Relaxed surfaces of Ca2Zn3Ga5 (P-4m2)

Miller indices refer to the conventional cell with roughly a = 4.1 Å, c = 11.0 Å. A slab's termination, or an adsorbate's site, needn't be the most stable one. Unless it was free, the lattice is the bulk crystal's, which may come from another functional.

A (112) slab (8 Ca, 20 Ga and 12 Zn atoms), relaxed in r2SCAN+rVV10:
40
Lattice="5.848 0 0 0 12.373 0 0 0 23.9423" pbc="T T F"
Ga 1.445 0.569 7.589
Ga 1.478 6.709 7.609
Zn 3.098 4.891 8.046
Ga 5.651 4.895 7.965
Ca 4.39 1.791 8.095
Ca 4.379 7.919 8.124
Zn 2.988 11.078 8.112
Zn 5.75 11.072 8.089
Ga 1.469 2.948 8.293
Ga 1.446 9.065 8.351
Ga 4.386 11.709 10.122
Ga 4.421 5.52 10.193
Zn 0.112 3.518 10.527
Ga 2.858 3.519 10.538
Zn 0.05 9.677 10.515
Zn 2.861 9.67 10.501
Ca 1.463 0.443 10.766
Ca 1.463 6.624 10.802
Ga 4.39 1.572 11.244
Ga 4.382 7.753 11.336
Ga 1.458 10.083 12.606
Ga 1.465 3.891 12.698
Ca 4.387 11.211 13.141
Ca 4.387 5.02 13.176
Zn 3.036 1.944 13.415
Ga 5.782 1.944 13.404
Zn 2.974 8.159 13.427
Zn 5.785 8.166 13.441
Ga 1.497 12.316 13.749
Ga 1.462 6.127 13.82
Ga 4.393 2.515 15.649
Ga 4.37 8.771 15.591
Ca 1.466 3.672 15.847
Zn 0.064 6.758 15.83
Ca 1.455 9.917 15.818
Zn 0.174 0.572 15.896
Zn 2.826 6.764 15.854
Ga 2.727 0.568 15.978
Ga 4.402 11.127 16.333
Ga 4.369 4.893 16.353

A (103) slab (8 Ca, 20 Ga and 12 Zn atoms), relaxed in r2SCAN+rVV10 with the first 20 atoms held:
40
Lattice="4.1352 0 0 0 16.5163 0 0 0 24.5749" pbc="T T F"
Zn 2.068 5.152 10.24
Zn 0 13.41 10.24
Ga 2.068 2.593 10.46
Ga 0 10.89 10.504
Ca 0 0.217 10.888
Ca 2.068 8.535 10.957
Ga 2.068 14.378 11.34
Ga 0 6.159 11.385
Ga 0 3.599 11.605
Zn 2.068 11.857 11.605
Zn 2.068 2.046 12.97
Zn 0 10.304 12.97
Ga 0 7.784 13.234
Ga 2.068 16.003 13.19
Ca 0 13.627 13.618
Ca 2.068 5.429 13.687
Ga 0 3.053 14.115
Ga 2.068 11.272 14.07
Ga 0 0.493 14.335
Zn 2.068 8.751 14.335
Ga 2.068 5.755 7.682
Zn 0 0.046 7.809
Zn 2.068 8.314 7.793
Ga 0 14.055 7.761
Ca 0 3.534 8.215
Ca 2.068 11.795 8.284
Ga 2.068 1.214 8.375
Ga 0 9.474 8.433
Ga 0 6.862 8.828
Zn 2.068 15.142 8.797
Zn 2.068 15.36 15.702
Zn 0 7.052 15.775
Ga 2.068 12.766 16.088
Ga 0 4.47 16.184
Ca 0 10.419 16.288
Ca 2.068 2.153 16.38
Zn 2.068 5.635 16.777
Ga 2.068 8.146 16.826
Ga 0 13.903 16.827
Ga 0 16.423 16.969

A (101) slab (6 Ca, 15 Ga and 9 Zn atoms), relaxed in r2SCAN+rVV10 with the first 12 atoms held:
30
Lattice="4.1352 0 0 0 11.6615 0 0 0 26.6516" pbc="T T F"
Ca 0 0.307 11.376
Ca 2.068 6.222 11.409
Zn 2.068 2.898 12.359
Zn 0 8.729 12.359
Ga 0 4.323 12.9
Ga 2.068 10.099 12.879
Ga 2.068 0.74 13.752
Ga 0 6.626 13.773
Ga 0 2.165 14.292
Zn 2.068 7.996 14.292
Ca 0 10.502 15.243
Ca 2.068 4.756 15.275
Ca 0 2 7.732
Zn 2.068 4.414 8.535
Ga 2.068 11.635 8.704
Ga 0 5.766 8.768
Zn 0 10.314 8.778
Ga 0 8.035 9.834
Ga 2.068 2.224 9.888
Zn 2.068 9.495 10.304
Ga 0 3.706 10.449
Zn 2.068 1.402 16.188
Zn 0 7.211 16.346
Ga 0 2.835 16.761
Ga 2.068 8.672 16.826
Ga 2.068 10.995 17.729
Ga 0 5.066 17.932
Zn 2.068 6.396 17.891
Ga 0 0.661 18.206
Ca 2.068 2.974 18.943

A (100) slab (6 Ca, 15 Ga and 9 Zn atoms), relaxed in r2SCAN+rVV10 with the first 10 atoms held:
30
Lattice="4.1352 0 0 0 10.9037 0 0 0 25.358" pbc="T T F"
Zn 0 0 11.645
Ga 2.068 1.465 11.645
Ga 2.068 3.928 11.645
Ga 0 5.452 11.645
Ca 2.068 8.223 11.645
Zn 2.068 0 13.713
Ca 0 2.68 13.713
Zn 2.068 5.452 13.713
Ga 0 6.976 13.713
Ga 0 9.439 13.713
Ga 2.068 1.521 7.319
Ga 2.068 4.046 7.375
Ga 0 5.485 7.412
Zn 0 0.148 7.612
Ca 2.068 8.125 7.587
Zn 2.068 0.055 9.516
Ca 0 2.764 9.55
Ga 0 6.948 9.524
Ga 0 9.445 9.532
Zn 2.068 5.42 9.573
Ga 2.068 1.473 15.801
Ga 0 5.532 15.838
Ca 2.068 8.16 15.805
Zn 0 10.873 15.811
Ga 2.068 3.975 15.858
Zn 2.068 10.78 17.743
Ca 0 2.697 17.751
Zn 2.068 5.476 17.916
Ga 0 9.418 18.019
Ga 0 6.881 18.126

A (111) slab (16 Ca, 40 Ga and 24 Zn atoms), relaxed in r2SCAN+rVV10:
80
Lattice="5.848 0 0 0 22.5779 0 0 0 26.3169" pbc="T T F"
Zn 3.113 22.568 7.671
Zn 5.642 22.566 7.68
Ga 4.418 18.061 7.861
Ga 1.483 7.205 8.038
Ca 1.464 19.346 8.167
Ga 4.373 20.494 8.272
Ca 4.376 8.421 8.493
Ga 1.429 9.552 8.743
Ga 2.741 16.412 8.718
Zn 0.184 16.418 8.767
Ga 5.68 5.513 8.898
Ga 1.455 1.201 8.989
Zn 3.074 5.521 8.955
Ga 4.385 12.147 9.341
Ca 4.388 2.496 9.448
Ga 4.399 14.633 9.486
Ga 1.468 3.661 9.562
Ca 1.476 13.418 9.635
Zn 0.033 21.723 10.168
Zn 2.857 21.735 10.174
Zn 2.914 10.52 10.487
Zn 5.829 10.533 10.515
Ga 1.491 17.517 10.735
Ga 4.42 6.398 10.994
Ca 4.385 18.736 11.008
Ca 1.457 7.581 11.331
Ga 1.454 19.921 11.278
Ga 4.369 8.769 11.639
Zn 3.063 15.706 11.592
Ga 5.754 15.711 11.599
Zn 0.135 4.554 11.703
Ga 2.822 4.571 11.711
Ga 4.372 0.334 11.862
Ca 1.459 1.514 12.18
Ga 1.466 11.611 12.248
Ca 4.389 12.828 12.5
Ga 4.387 2.738 12.571
Ga 1.475 14.063 12.745
Zn 2.983 21.051 12.94
Zn 5.775 21.057 12.93
Zn 0.059 9.787 13.377
Zn 2.851 9.781 13.387
Ga 4.399 16.774 13.572
Ga 1.463 5.522 13.746
Ca 1.465 18.01 13.817
Ca 4.383 6.746 14.137
Ga 4.39 19.226 14.069
Ga 1.448 7.926 14.455
Zn 3.059 3.706 14.614
Ga 5.746 3.688 14.605
Zn 0.139 15.131 14.725
Ga 2.83 15.127 14.718
Ga 1.445 22.068 14.678
Ca 4.381 0.678 14.985
Ga 4.378 10.917 15.039
Ga 1.496 1.862 15.323
Ca 1.461 12.102 15.309
Ga 4.415 13.32 15.582
Zn 2.905 20.304 15.802
Zn 5.838 20.317 15.83
Zn 2.957 9.115 16.149
Zn 5.781 9.103 16.143
Ca 4.4 17.419 16.682
Ga 4.392 4.599 16.755
Ga 1.475 16.205 16.831
Ca 1.464 5.763 16.869
Ga 1.461 18.691 16.976
Ga 4.379 7.058 17.328
Zn 0.15 2.738 17.361
Ga 2.756 2.746 17.419
Zn 3.108 14.42 17.55
Ga 5.665 14.425 17.599
Ga 4.353 21.285 17.574
Ca 1.452 22.416 17.824
Ga 1.449 10.343 18.045
Ca 4.388 11.492 18.15
Ga 4.407 1.055 18.279
Ga 1.494 12.777 18.456
Zn 0.189 8.269 18.646
Zn 2.718 8.272 18.637

A (213) slab (14 Ca, 35 Ga and 21 Zn atoms), relaxed in r2SCAN+rVV10 with the first 28 atoms held:
70
Lattice="9.2466 0 0 -1.8493 12.234 0 0 0 26.5164" pbc="T T F"
Ga 1.849 2.468 11.038
Ga 0.925 8.532 11.065
Zn 0 4.193 11.198
Zn -0.925 10.31 11.198
Zn 2.774 4.613 12.022
Ga 1.849 10.729 12.022
Ga 1.849 0.273 12.155
Ga 0.925 6.338 12.182
Ca 4.623 1.804 12.413
Ca 3.699 7.84 12.455
Ga 7.397 3.307 12.686
Ga 6.473 9.371 12.713
Zn 5.548 5.032 12.846
Zn 4.623 11.149 12.846
Zn 8.322 5.451 13.67
Ga 7.397 11.568 13.67
Ga 7.397 1.112 13.803
Ga 6.473 7.176 13.83
Ca 0.925 2.643 14.062
Ca 0 8.679 14.103
Ga 3.699 4.145 14.335
Ga 2.774 10.21 14.362
Zn 1.849 5.87 14.494
Zn 0.925 11.987 14.494
Ga 5.548 0.173 15.318
Zn 4.623 6.29 15.318
Ga 3.699 1.951 15.451
Ga 2.774 8.015 15.478
Ca 5.738 5.316 7.714
Ga -0.82 6.994 7.693
Ga 0.121 0.865 7.929
Zn 6.568 8.516 8.135
Zn 7.625 2.537 8.314
Ga 0.21 9.083 8.616
Zn 1.079 3.024 8.682
Ga 8.509 4.802 8.781
Ga 7.531 10.79 8.753
Ca 2.827 0.077 9.124
Ga 5.511 1.686 9.25
Ca 1.87 6.241 9.174
Ga 4.508 7.731 9.259
Zn 3.617 3.339 9.388
Zn 2.707 9.451 9.447
Ga 5.563 9.882 10.287
Ga 3.695 11.629 10.343
Zn 6.546 3.823 10.364
Ga 4.59 5.488 10.467
Ca 8.269 0.828 10.879
Ca 7.393 6.986 10.888
Ca 6.482 3.516 15.616
Ca 5.592 9.643 15.635
Ga 0.041 5.005 16.068
Zn 7.332 6.67 16.147
Zn 8.262 0.597 16.197
Ga -0.94 11.096 16.162
Ga 1.945 1.01 17.105
Zn 1.011 7.15 17.142
Ga 0.079 2.713 17.218
Ca 2.739 4.247 17.344
Ga -0.889 8.793 17.258
Ca 1.788 10.409 17.379
Ga 5.372 5.693 17.732
Zn 4.461 1.41 17.837
Zn 3.53 7.442 17.835
Ga 4.536 11.929 17.809
Zn 6.259 7.948 18.229
Ga 7.265 1.969 18.459
Ga 4.488 9.6 18.58
Ga 5.363 3.494 18.809
Ca 8.108 5.127 18.802

A (223) slab (16 Ca, 40 Ga and 24 Zn atoms), relaxed in r2SCAN+rVV10 with the first 32 atoms held:
80
Lattice="5.848 0 0 2.924 23.5056 0 0 0 26.0897" pbc="T T F"
Zn 2.924 2.876 11.01
Ga 5.848 2.876 11.01
Ga 1.462 7.12 11.142
Ca 7.31 23.264 11.332
Ga 4.386 16.043 11.579
Zn 2.924 20.232 11.688
Zn 5.848 20.232 11.688
Ga 1.462 0.916 11.798
Ca 7.31 17.199 12.045
Ga 4.386 9.838 12.235
Ga 2.924 14.083 12.367
Zn 5.848 14.083 12.367
Ga 4.386 18.327 12.498
Ca 1.462 10.966 12.689
Ga 4.386 3.744 12.936
Zn 2.924 7.934 13.045
Zn 5.848 7.934 13.045
Ga 4.386 12.123 13.154
Ca 1.462 4.901 13.401
Ga 7.31 21.046 13.592
Ga 2.924 1.784 13.723
Zn 5.848 1.784 13.723
Ga 4.386 6.029 13.854
Ca 4.386 22.173 14.045
Ga 7.31 14.951 14.292
Zn 2.924 19.141 14.401
Zn 5.848 19.141 14.401
Ga 7.31 23.33 14.511
Ca 4.386 16.108 14.757
Ga 1.462 8.747 14.948
Zn 2.924 12.992 15.079
Ga 5.848 12.992 15.079
Ga 4.41 5.832 7.443
Ca 1.451 6.985 8.032
Ga 2.795 4.049 8.195
Ga 7.291 23.196 8.214
Zn 5.96 4.045 8.265
Ga 4.351 8.081 8.461
Ca 1.46 0.919 8.642
Ga 4.382 2.116 8.834
Ga 7.323 16.977 8.905
Zn 5.799 21.347 8.963
Zn 2.94 21.355 8.997
Ca 4.378 18.248 9.328
Ga 1.449 10.901 9.548
Zn 3.075 15.18 9.546
Ga 5.663 15.176 9.485
Ga 7.295 19.389 9.585
Ca 4.386 12.1 9.969
Zn 5.815 9.03 10.248
Ga 7.303 13.323 10.206
Ga 1.495 4.811 10.3
Zn 2.929 9.052 10.27
Ca 4.388 5.94 10.77
Ga 4.39 22.143 10.895
Ga 7.315 17.23 15.166
Ca 4.387 9.89 15.354
Ga 1.458 2.448 15.831
Zn 2.921 6.862 15.78
Zn 5.836 6.877 15.789
Ga 1.493 11.047 15.787
Ca 4.39 3.636 16.097
Ga 4.373 19.951 16.509
Zn 3.086 0.631 16.575
Ga 5.661 0.642 16.625
Ga 1.461 4.795 16.7
Ca 7.306 21.114 16.76
Zn 5.94 18.048 17.12
Ga 4.379 13.84 17.21
Zn 2.805 18.055 17.151
Ga 4.403 22.359 17.195
Ca 7.312 15.012 17.45
Zn 6.015 11.979 17.819
Ga 4.38 7.895 17.891
Ga 2.732 11.984 17.899
Ga 4.375 16.261 17.869
Ca 1.463 8.995 18.099
Zn 3.083 5.813 18.217
Zn 5.683 5.815 18.208
Ga 4.409 10.265 18.57

A (213) slab (14 Ca, 35 Ga and 21 Zn atoms), relaxed in r2SCAN+rVV10 with the first 26 atoms held:
70
Lattice="9.2466 0 0 -1.8493 12.234 0 0 0 26.3258" pbc="T T F"
Zn 7.397 2.516 10.966
Zn 6.473 8.633 10.966
Zn 0.925 2.935 11.79
Ga 0 9.052 11.79
Ga 8.322 4.66 11.95
Ga 7.397 10.83 11.923
Ca 2.774 0.127 12.182
Ca 1.849 6.163 12.223
Ga 5.548 1.629 12.455
Ga 4.623 7.694 12.482
Zn 3.699 3.355 12.614
Zn 2.774 9.472 12.614
Zn 6.473 3.774 13.439
Ga 5.548 9.891 13.439
Ga 4.623 5.499 13.598
Ga 3.699 11.669 13.571
Ca 8.322 0.966 13.83
Ca 7.397 7.002 13.871
Ga 1.849 2.468 14.103
Ga 0.925 8.532 14.13
Zn 0 4.193 14.263
Zn -0.925 10.31 14.263
Zn 2.774 4.613 15.087
Ga 1.849 10.729 15.087
Ga 1.849 0.273 15.22
Ga 0.925 6.338 15.246
Ga 6.614 5.393 7.712
Ga 5.76 11.506 7.72
Zn 4.751 6.95 8
Zn 5.781 0.852 8.126
Ga 7.686 7.535 8.346
Zn 8.527 1.447 8.411
Ga 6.618 3.135 8.572
Ga 5.71 9.205 8.551
Ca 0.074 4.556 8.923
Ca -0.824 10.659 8.89
Ga 2.721 6.054 9.071
Ga 1.831 12.207 9.081
Zn 1.817 1.648 9.246
Zn 0.889 7.756 9.238
Zn 4.675 2.152 10.084
Ga 3.734 8.239 10.086
Ga 1.852 9.943 10.148
Ga 2.77 3.809 10.184
Ca 5.501 5.285 10.668
Ca 4.566 11.379 10.658
Ga -0.058 0.771 10.77
Ga -0.993 6.853 10.83
Ca 4.642 1.84 15.433
Ca 3.718 7.96 15.418
Ga 7.44 3.327 15.844
Ga 6.485 9.417 15.834
Zn 5.498 5.06 15.949
Zn 4.524 11.151 15.917
Zn 8.418 5.468 16.879
Ga -1.719 11.577 16.918
Ga 7.455 1.003 16.992
Ca 0.919 2.621 17.097
Ga 6.557 7.159 17.081
Ca -0.028 8.739 17.114
Ga 3.55 4.134 17.546
Zn 1.731 5.907 17.595
Ga 2.599 10.326 17.633
Zn 0.753 12.046 17.63
Zn 4.454 6.398 18.133
Ga 5.483 0.31 18.4
Ga 2.657 8.022 18.498
Ga 3.565 1.879 18.553
Ca 6.276 3.469 18.574
Ca 5.389 9.736 18.575

A (201) slab (12 Ca, 30 Ga and 18 Zn atoms), relaxed in r2SCAN+rVV10 with the first 22 atoms held:
60
Lattice="4.1352 0 0 0 22.196 0 0 0 27.2084" pbc="T T F"
Zn 2.068 10.328 11.573
Zn 0 21.426 11.573
Ga 2.068 0.669 11.846
Ca 0 12.961 12.072
Ga 2.068 3.088 12.304
Ga 0 4.586 12.588
Zn 2.068 15.684 12.588
Ga 0 17.182 12.872
Ca 2.068 7.309 13.105
Ga 0 19.601 13.331
Zn 0 9.942 13.604
Zn 2.068 21.04 13.604
Ga 2.068 11.382 13.877
Ca 0 1.478 14.104
Ga 2.068 13.801 14.336
Zn 2.068 4.201 14.62
Ga 0 15.299 14.62
Ga 0 5.698 14.904
Ca 2.068 18.022 15.136
Ga 0 8.118 15.363
Zn 2.068 9.557 15.636
Zn 0 20.655 15.636
Ga 2.068 1.641 7.777
Zn 0 0.252 7.893
Ga 2.068 4.109 8.179
Ca 0 13.928 8.203
Ga 0 5.507 8.376
Zn 2.068 16.474 8.538
Ga 0 17.854 8.553
Ca 2.068 7.978 9.094
Ga 0 20.286 9.19
Zn 2.068 21.805 9.469
Ga 2.068 12.092 9.559
Zn 0 10.787 9.66
Ca 0 2.45 10.074
Ga 2.068 14.561 10.257
Zn 2.068 4.979 10.598
Ga 0 16.121 10.563
Ga 0 6.445 10.775
Ca 2.068 18.787 11.034
Ga 0 8.882 11.259
Ga 2.068 22.1 15.942
Ca 0 12.234 16.176
Ga 2.068 2.341 16.438
Ga 0 3.833 16.649
Zn 2.068 14.928 16.612
Ga 0 16.435 16.949
Ca 2.068 6.334 17.119
Zn 2.068 20.21 17.569
Zn 0 9.221 17.715
Ga 0 18.896 17.653
Ga 2.068 10.721 18.006
Ca 0 0.75 18.09
Ga 2.068 13.175 18.502
Zn 2.068 3.332 18.789
Ga 0 14.559 18.754
Ca 2.068 16.994 19.04
Ga 0 4.642 19.165
Zn 2.068 8.539 19.262
Ga 0 7.155 19.378

A (111) slab (8 Ca, 20 Ga and 12 Zn atoms), relaxed in r2SCAN+rVV10 with the first 15 atoms held:
40
Lattice="5.848 0 0 2.924 11.289 0 0 0 25.9221" pbc="T T F"
Ca 7.31 7.564 11.052
Ga 4.386 8.738 11.367
Ga 2.924 4.508 11.746
Zn 5.848 4.508 11.746
Ga 4.386 0.279 12.126
Ca 1.462 1.453 12.441
Ga 4.386 2.657 12.764
Zn 2.924 9.774 13.158
Zn 5.848 9.774 13.158
Ga 1.462 5.602 13.553
Ca 4.386 6.807 13.876
Ga 7.31 7.98 14.191
Zn 2.924 3.751 14.571
Ga 5.848 3.751 14.571
Ga 4.386 10.811 14.95
Zn 6.006 11.272 7.752
Zn 8.615 11.267 7.763
Ga 7.334 6.827 7.894
Ca 4.39 8.148 8.257
Ga 7.306 9.254 8.319
Ga 5.65 5.238 8.801
Zn 3.106 5.253 8.864
Ga 1.463 1.144 9.162
Ca 4.393 2.343 9.633
Ga 1.456 3.551 9.765
Zn 2.909 10.493 10.3
Zn 5.851 10.506 10.309
Ga 4.416 6.362 10.811
Ca 4.388 0.736 15.175
Ga 1.498 1.916 15.518
Zn 2.904 9.007 16.064
Zn 5.846 8.986 16.051
Ga 4.378 4.745 16.644
Ca 7.313 6.006 16.703
Ga 4.379 7.229 16.989
Ga 2.792 2.924 17.524
Zn 5.973 2.918 17.456
Ga 7.282 10.182 17.707
Ca 1.458 0.025 18.024
Ga 4.418 1.244 18.474

A (101) slab (6 Ca, 15 Ga and 9 Zn atoms), relaxed in r2SCAN+rVV10 with the first 10 atoms held:
30
Lattice="4.1352 0 0 0 11.6615 0 0 0 25.6689" pbc="T T F"
Zn 2.068 4.364 11.376
Zn 0 10.195 11.376
Ga 0 5.79 11.917
Ga 2.068 11.565 11.896
Ga 2.068 2.206 12.769
Ga 0 8.092 12.79
Ga 0 3.631 13.31
Zn 2.068 9.462 13.31
Ca 0 0.307 14.26
Ca 2.068 6.222 14.292
Zn 2.068 5.975 7.691
Ga 0 7.324 7.799
Zn 0 0.122 7.88
Ga 2.068 1.463 7.955
Ga 2.068 3.724 8.844
Ga 0 9.506 8.881
Ga 0 5.163 9.357
Zn 2.068 10.92 9.389
Ca 0 1.916 10.437
Ca 2.068 7.716 10.433
Zn 2.068 2.84 15.243
Zn 0 8.658 15.261
Ga 0 4.292 15.796
Ga 2.068 10.114 15.791
Ga 2.068 0.812 16.8
Ga 0 6.606 16.942
Zn 2.068 7.938 17.08
Ga 0 2.132 17.367
Ca 0 10.406 17.893
Ca 2.068 4.494 17.96

A (201) slab (12 Ca, 30 Ga and 18 Zn atoms), relaxed in r2SCAN+rVV10 with the first 24 atoms held:
60
Lattice="4.1352 0 0 0 22.196 0 0 0 28.2071" pbc="T T F"
Ga 0 19.601 11.799
Zn 0 9.942 12.072
Zn 2.068 21.04 12.072
Ga 2.068 11.382 12.345
Ca 0 1.478 12.572
Ga 2.068 13.801 12.804
Zn 2.068 4.201 13.088
Ga 0 15.299 13.088
Ga 0 5.698 13.372
Ca 2.068 18.022 13.604
Ga 0 8.118 13.831
Zn 2.068 9.557 14.104
Zn 0 20.655 14.104
Ga 2.068 22.095 14.377
Ca 0 12.191 14.603
Ga 2.068 2.318 14.835
Ga 0 3.816 15.119
Zn 2.068 14.914 15.119
Ga 0 16.411 15.403
Ca 2.068 6.538 15.636
Ga 0 18.831 15.862
Zn 0 9.172 16.135
Zn 2.068 20.27 16.135
Ga 2.068 10.611 16.408
Ca 2.068 8.31 7.681
Zn 0 10.816 8.137
Ga 2.068 12.201 8.1
Ga 2.068 14.679 8.62
Ga 0 16.098 8.94
Ga 0 6.468 9.003
Zn 2.068 5.159 9.231
Ca 2.068 18.719 9.616
Ga 0 8.885 9.772
Zn 2.068 10.397 10.046
Ga 2.068 0.624 10.12
Zn 0 21.458 10.138
Ca 0 13.026 10.53
Ga 2.068 3.056 10.676
Ga 0 4.608 10.954
Zn 2.068 15.647 11.026
Ga 0 17.156 11.278
Ca 2.068 7.342 11.596
Ca 0 0.658 16.6
Ga 2.068 13.064 16.947
Zn 2.068 3.393 17.198
Ga 0 14.592 17.217
Ga 0 4.953 17.599
Ca 2.068 17.194 17.685
Ga 0 7.411 18.075
Zn 2.068 8.76 18.076
Zn 0 19.817 18.156
Ga 2.068 21.295 18.451
Ca 0 11.449 18.568
Ga 0 2.882 19.024
Ga 2.068 1.547 19.116
Zn 2.068 14.16 19.25
Ga 0 15.503 19.709
Ga 0 18.017 20.099
Zn 2.068 19.391 20.114
Ca 0 21.922 20.507
